Relaxed structures from a DFT study of Mo on Al's site in GaAl7N8 (Cm)

They can include metastable forms and reference structures, such as a clean host or a free molecule. Learned potentials proposed many of the starting structures, and made any amorphous part.

A periodic cell (Al27Ga4MoN32, net moment 1 μB), relaxed in DD-RSH-CAM:
64
Lattice="-5.0094 -6.2314 -5.3961 5.0094 -6.2314 5.3961 -5.0098 -6.2314 5.3975" pbc="T T T"
Al -5.033 -7.839 -2.696
N -4.388 -9.376 -1.847
Al -2.496 -9.356 -1.814
Al -2.509 -6.282 -1.775
Al -2.449 -3.063 -1.771
N -4.383 -6.398 -1.724
N -6.956 -9.337 -0.016
Ga -5.007 -9.347 -0.013
N -1.921 -9.346 -0.009
Al -5.029 -6.265 0.025
N -1.948 -6.235 0.013
Ga -0.001 -6.233 0
N -1.894 -3.113 0.021
Al 0.009 -3.119 0.012
N 0.651 -10.891 0.74
Al -7.498 -10.908 0.845
N -4.42 -10.935 0.923
Al -2.506 -10.898 0.919
N -4.397 -7.778 0.933
Al -2.51 -7.797 0.907
N 0.601 -7.835 0.92
Al -2.511 -4.674 0.9
N 0.609 -4.647 0.921
N 0.6 -1.583 0.921
N -6.901 -14.03 2.692
Al -5.008 -14.01 2.698
N -1.915 -14.023 2.7
N -7.014 -10.909 2.7
Al -5.035 -10.911 2.7
N -1.932 -10.896 2.701
Mo 0.279 -10.839 2.733
Al -5.006 -7.793 2.693
N -1.914 -7.794 2.701
Al -0.027 -7.732 2.691
N -1.915 -4.669 2.697
Al -0.013 -4.67 2.692
N -4.389 -6.242 3.531
N -4.424 -15.572 3.568
Al -2.526 -15.574 3.585
N -4.405 -12.46 3.562
Al -2.485 -12.445 3.591
N -4.449 -9.353 3.6
Al -2.525 -9.36 3.586
Al -2.5 -6.233 3.589
N 0.585 -6.204 3.588
Al 2.486 -6.221 3.582
N 0.673 -9.168 3.659
Al -5.031 -15.573 5.357
N -1.921 -12.469 5.405
N -1.982 -9.342 5.399
Ga -0.04 -9.322 5.45
N -1.893 -6.244 5.384
Al 0.008 -6.229 5.393
N 3.027 -6.233 5.386
Al -2.512 -14.028 6.299
Al -2.511 -10.911 6.299
N 0.601 -10.94 6.299
Al -2.516 -7.778 6.302
Al 2.497 -7.787 6.307
N 0.609 -7.741 6.331
N -1.891 -14.001 8.089
N -1.898 -10.91 8.089
Al -0.001 -10.911 8.088
Ga -0.038 -12.488 10.744
